Relaxed point defects in V4AlC3 (P63/mmc)

Each is one defect in a periodic cell, named by the atoms that it adds and removes. Nearby atoms may have rearranged, and its site needn't be the most stable one. Unless it was free, the lattice is the bulk crystal's, which may come from another functional.

Te in place of one C atom (Al18C53TeV72), relaxed in r2SCAN:
144
Lattice="-8.7199 0 0 4.3599 -7.5516 0 0 0 22.7133" pbc="T T T"
C -2.898 -5.019 0
C 2.898 -5.019 0
C -4.36 -2.517 0.008
C -1.462 -2.533 0
C 1.462 -2.533 0
C -5.795 0 0
C -2.925 0 0
Te 0 0 0
V -1.451 -5.872 1.238
V 1.451 -5.872 1.238
V 0 -3.359 1.238
V -5.819 -3.36 1.254
V -2.9 -3.36 1.254
V -4.36 -0.832 1.254
V -4.36 -5.647 1.431
V -7.071 -0.952 1.431
V -1.649 -0.952 1.431
C -2.897 -6.707 2.498
C 0 -6.709 2.471
C 2.897 -6.707 2.498
C -1.45 -4.197 2.471
C 1.45 -4.197 2.471
C 0 -1.689 2.498
C -4.36 -4.122 2.573
C -5.749 -1.715 2.573
C -2.971 -1.715 2.573
V 0 -5.034 3.524
V -1.441 -7.528 3.572
V 1.441 -7.528 3.572
V -2.88 -5.035 3.572
V 2.88 -5.035 3.572
V -4.36 -2.517 3.607
V -1.439 -2.54 3.572
V 1.439 -2.54 3.572
V 0 0 3.556
Al -4.36 -5.876 5.713
Al -1.442 -5.867 5.719
Al 1.442 -5.867 5.719
Al -5.828 -3.365 5.728
Al -2.892 -3.365 5.728
Al 0 -3.369 5.719
Al -7.268 -0.838 5.713
Al -4.36 -0.822 5.728
Al -1.451 -0.838 5.713
V -1.454 -7.55 7.866
V 1.454 -7.55 7.866
V -2.906 -5.036 7.866
V 0 -5.034 7.868
V 2.906 -5.036 7.866
V -4.36 -2.517 7.862
V -1.452 -2.517 7.866
V 1.452 -2.517 7.866
V 0 0 7.864
C -2.907 -6.713 8.922
C 0 -6.713 8.922
C 2.907 -6.713 8.922
C -4.36 -4.195 8.92
C -1.453 -4.195 8.922
C 1.453 -4.195 8.922
C -5.813 -1.678 8.92
C -2.907 -1.678 8.92
C 0 -1.678 8.922
V -4.36 -5.874 10.129
V -1.453 -5.874 10.131
V 1.453 -5.874 10.131
V -5.813 -3.356 10.13
V -2.907 -3.356 10.13
V 0 -3.356 10.131
V -7.267 -0.839 10.129
V -4.36 -0.839 10.13
V -1.453 -0.839 10.129
C -2.907 -5.034 11.357
C 0 -5.034 11.357
C 2.907 -5.034 11.357
C -4.36 -2.517 11.356
C -1.453 -2.517 11.357
C 1.453 -2.517 11.357
C -5.813 0 11.357
C -2.907 0 11.357
C 0 0 11.357
V -2.907 -6.713 12.584
V 0 -6.712 12.584
V 2.907 -6.713 12.584
V -4.36 -4.195 12.583
V -1.453 -4.195 12.584
V 1.453 -4.195 12.584
V -5.813 -1.678 12.583
V -2.907 -1.678 12.583
V 0 -1.678 12.584
C -4.36 -5.874 13.792
C -1.453 -5.874 13.793
C 1.453 -5.874 13.793
C -5.813 -3.356 13.792
C -2.907 -3.356 13.792
C 0 -3.356 13.793
C -7.267 -0.839 13.792
C -4.36 -0.839 13.792
C -1.453 -0.839 13.792
V -5.812 -5.035 14.848
V -2.908 -5.035 14.848
V -7.266 -2.516 14.848
V -4.36 -2.517 14.846
V -1.454 -2.516 14.848
V -5.814 -0.001 14.848
V -2.906 -0.001 14.848
V 0 0 14.85
V 0 -5.034 14.851
Al -2.908 -6.714 17
Al 0 -6.729 16.985
Al 2.908 -6.714 17
Al -4.36 -4.183 16.995
Al -1.468 -4.187 16.985
Al 1.468 -4.187 16.985
Al -5.802 -1.685 16.995
Al -2.918 -1.685 16.995
Al 0 -1.676 17
V -5.799 -5.011 19.142
V -2.921 -5.011 19.142
V 0 -5.034 19.107
V -7.24 -2.516 19.142
V -1.48 -2.516 19.142
V -5.801 -0.024 19.142
V -2.919 -0.024 19.142
V -4.36 -2.517 19.19
V 0 0 19.158
C -1.389 -5.837 20.14
C 1.389 -5.837 20.14
C 0 -3.43 20.14
C -4.36 -5.863 20.216
C -5.81 -3.355 20.242
C -2.91 -3.355 20.242
C -7.257 -0.844 20.216
C -4.36 -0.842 20.242
C -1.462 -0.844 20.216
V -2.711 -6.599 21.282
V 2.711 -6.599 21.282
V 0 -1.904 21.282
V 0 -6.72 21.459
V -4.36 -4.192 21.475
V -1.46 -4.192 21.459
V 1.46 -4.192 21.459
V -5.811 -1.68 21.475
V -2.909 -1.68 21.475
C 0 -5.034 22.706
